Relaxed structures: Ag(001) on LaInO3(010) (orthorhombic perovskite structure)

The metal film is strained to fit the substrate, and the learned potential PET-MAD placed it. DFT then relaxed the substrate's upper half and the film's two nearest planes, with the rest of the film rigid.

The interface (36 Ag, 8 In, 8 La and 24 O atoms), relaxed in r2SCAN+rVV10:
76
Lattice="5.7177 5.9343 0 -5.7177 5.9343 0 0 0 27.6898" pbc="T T F"
O -0.464 2.926 5.5
O -0.464 8.86 5.5
In -2.183 3.73 5.789
In 3.535 3.73 5.789
O -3.679 4.928 6.156
O 2.039 4.928 6.156
La 0.484 3.444 7.538
La 0.484 9.379 7.538
O -2.597 2.696 7.614
O -2.597 8.63 7.614
O -0.682 5.474 7.747
O 5.035 5.474 7.747
La -2.805 6.284 7.884
La 2.913 6.284 7.884
O 1.119 1.79 9.297
O -3.978 4.758 9.297
O 1.74 4.758 9.297
O 1.119 7.725 9.297
In -2.866 2.98 9.822
In 2.829 2.965 9.848
In -5.687 5.932 9.777
In 0.024 5.918 9.779
O -1.741 7.103 10.262
O 3.99 7.117 10.276
O -1.167 4.194 10.39
O -1.2 10.133 10.379
O 2.035 3.329 11.842
O 0.795 6.213 11.839
La -0.032 8.595 11.787
O 2.17 9.233 11.825
La -0.213 2.639 11.907
La -2.665 5.515 11.923
La 3.076 5.568 11.909
O -4.993 6.191 11.863
O -1.42 7.123 13.357
O -1.089 10.081 13.382
O -1.101 4.231 13.454
O 4.211 7.041 13.572
In 0.184 5.835 13.837
Ag 2.62 2.727 13.884
In 0.156 11.673 13.866
Ag -1.36 2.869 15.317
Ag 2.588 6.61 15.297
Ag -3.321 4.872 15.526
Ag 0.735 8.626 15.637
Ag -1.651 7.127 15.688
Ag -1.592 10.172 15.677
Ag 1.119 1.396 15.766
Ag 1.179 4.235 15.752
Ag -1.175 4.756 17.534
Ag 4.495 6.817 17.498
Ag 0.773 6.658 17.677
Ag 2.61 8.766 17.74
Ag 0.597 10.726 17.726
Ag 2.723 4.767 17.948
Ag -1.151 8.631 17.922
Ag 0.694 2.797 17.999
Ag -3.093 6.661 17.965
Ag 0.733 0.78 20.005
Ag -1.173 2.758 20.005
Ag 2.639 2.758 20.005
Ag -3.079 4.737 20.005
Ag 0.733 4.737 20.005
Ag 4.545 4.737 20.005
Ag -1.173 6.715 20.005
Ag 2.639 6.715 20.005
Ag 0.733 8.693 20.005
Ag 0.733 2.759 22.042
Ag -1.173 4.737 22.042
Ag 2.639 4.737 22.042
Ag -3.079 6.715 22.042
Ag 0.733 6.715 22.042
Ag 4.545 6.715 22.042
Ag -1.173 8.693 22.042
Ag 2.639 8.693 22.042
Ag 0.733 10.671 22.042

The substrate's slab alone (8 In, 8 La and 24 O atoms), relaxed in r2SCAN+rVV10:
40
Lattice="5.7177 5.9343 0 -5.7177 5.9343 0 0 0 27.6898" pbc="T T F"
O -0.464 2.926 5.5
O -0.464 8.86 5.5
In -2.183 3.73 5.789
In 3.535 3.73 5.789
O -3.679 4.928 6.156
O 2.039 4.928 6.156
La 0.484 3.444 7.538
La 0.484 9.379 7.538
O -2.597 2.696 7.614
O -2.597 8.63 7.614
O -0.682 5.474 7.747
O 5.035 5.474 7.747
La -2.805 6.284 7.884
La 2.913 6.284 7.884
O 1.119 1.79 9.297
O -3.978 4.758 9.297
O 1.74 4.758 9.297
O 1.119 7.725 9.297
In 2.847 2.963 9.847
In -5.693 5.931 9.759
In 0.025 5.931 9.758
In 2.847 8.898 9.846
O -1.734 7.089 10.233
O 3.983 7.089 10.233
O -1.156 4.203 10.378
O -1.157 10.137 10.381
O 2.121 3.34 11.812
O 2.123 9.274 11.812
La -0.107 2.658 11.868
La -2.685 5.509 11.87
La 3.032 5.509 11.869
O -4.902 6.233 11.921
O 0.817 6.231 11.924
La -0.106 8.591 11.87
O -1.542 7.091 13.342
O 4.177 7.091 13.345
O -0.948 4.05 13.53
O -0.94 9.979 13.534
In -0.106 5.79 13.739
In -0.104 11.729 13.737

The strained film alone (36 Ag atoms), relaxed in r2SCAN+rVV10:
36
Lattice="5.7177 5.9343 0 -5.7177 5.9343 0 0 0 27.6898" pbc="T T F"
Ag 2.557 2.722 15.666
Ag -1.1 2.754 15.682
Ag -3.012 4.728 15.682
Ag 4.479 4.69 15.685
Ag 0.743 4.795 15.673
Ag -5.006 6.62 15.657
Ag -1.166 6.76 15.68
Ag 2.673 6.753 15.668
Ag 0.758 8.723 15.681
Ag 0.725 2.746 17.847
Ag 2.615 4.738 17.832
Ag -1.14 4.759 17.825
Ag -3.092 6.693 17.828
Ag 4.545 6.695 17.819
Ag 0.745 6.754 17.837
Ag -1.204 8.691 17.827
Ag 2.674 8.711 17.837
Ag 0.725 10.65 17.822
Ag 0.733 0.78 20.005
Ag -1.173 2.758 20.005
Ag 2.639 2.758 20.005
Ag -3.079 4.737 20.005
Ag 0.733 4.737 20.005
Ag 4.545 4.737 20.005
Ag -1.173 6.715 20.005
Ag 2.639 6.715 20.005
Ag 0.733 8.693 20.005
Ag 0.733 2.759 22.042
Ag -1.173 4.737 22.042
Ag 2.639 4.737 22.042
Ag -3.079 6.715 22.042
Ag 0.733 6.715 22.042
Ag 4.545 6.715 22.042
Ag -1.173 8.693 22.042
Ag 2.639 8.693 22.042
Ag 0.733 10.671 22.042

The substrate's slab alone (8 In, 8 La and 24 O atoms), relaxed in r2SCAN+rVV10:
40
Lattice="5.7177 5.9343 0 -5.7177 5.9343 0 0 0 27.6898" pbc="T T F"
O -0.464 2.926 5.5
O -0.464 8.86 5.5
In -2.183 3.73 5.789
In 3.535 3.73 5.789
O -3.679 4.928 6.156
O 2.039 4.928 6.156
La 0.484 3.444 7.538
La 0.484 9.379 7.538
O -2.597 2.696 7.614
O -2.597 8.63 7.614
O -0.682 5.474 7.747
O 5.035 5.474 7.747
La -2.805 6.284 7.884
La 2.913 6.284 7.884
O 1.119 1.79 9.297
O -3.978 4.758 9.297
O 1.74 4.758 9.297
O 1.119 7.725 9.297
In 2.851 2.963 9.847
In -5.692 5.93 9.758
In 0.025 5.93 9.758
In 2.851 8.897 9.847
O -1.74 7.081 10.218
O 3.977 7.081 10.218
O -1.156 4.205 10.392
O -1.156 10.139 10.392
O 2.133 3.337 11.81
O 2.133 9.272 11.81
La -0.099 2.653 11.878
La -2.701 5.516 11.857
La 3.017 5.516 11.857
O -4.916 6.229 11.916
O 0.802 6.229 11.916
La -0.099 8.587 11.878
O -1.562 7.058 13.329
O 4.156 7.058 13.329
O -0.836 3.986 13.607
O -0.836 9.921 13.607
In -0.11 5.784 13.747
In -0.11 11.718 13.747

The strained film alone (36 Ag atoms), relaxed in r2SCAN+rVV10:
36
Lattice="5.7177 5.9343 0 -5.7177 5.9343 0 0 0 27.6898" pbc="T T F"
Ag 0.138 2.319 15.676
Ag -1.768 4.297 15.676
Ag 2.043 4.297 15.676
Ag -3.674 6.275 15.676
Ag 0.138 6.275 15.676
Ag 3.949 6.275 15.676
Ag -1.768 8.253 15.676
Ag 2.043 8.253 15.676
Ag 0.138 10.231 15.676
Ag 0.138 0.341 17.845
Ag -1.768 2.319 17.845
Ag 2.044 2.319 17.845
Ag -3.674 4.297 17.845
Ag 0.138 4.297 17.845
Ag 3.95 4.297 17.845
Ag -1.768 6.275 17.845
Ag 2.044 6.275 17.845
Ag 0.138 8.253 17.845
Ag 0.14 2.319 20.048
Ag -1.766 4.297 20.048
Ag 2.046 4.297 20.048
Ag -3.672 6.276 20.048
Ag 0.14 6.276 20.048
Ag 3.952 6.276 20.048
Ag -1.766 8.254 20.048
Ag 2.046 8.254 20.048
Ag 0.14 10.232 20.048
Ag 0.14 0.341 22.086
Ag -1.766 2.319 22.086
Ag 2.046 2.319 22.086
Ag -3.672 4.297 22.086
Ag 0.14 4.297 22.086
Ag 3.952 4.297 22.086
Ag -1.766 6.275 22.086
Ag 2.046 6.276 22.086
Ag 0.14 8.254 22.086
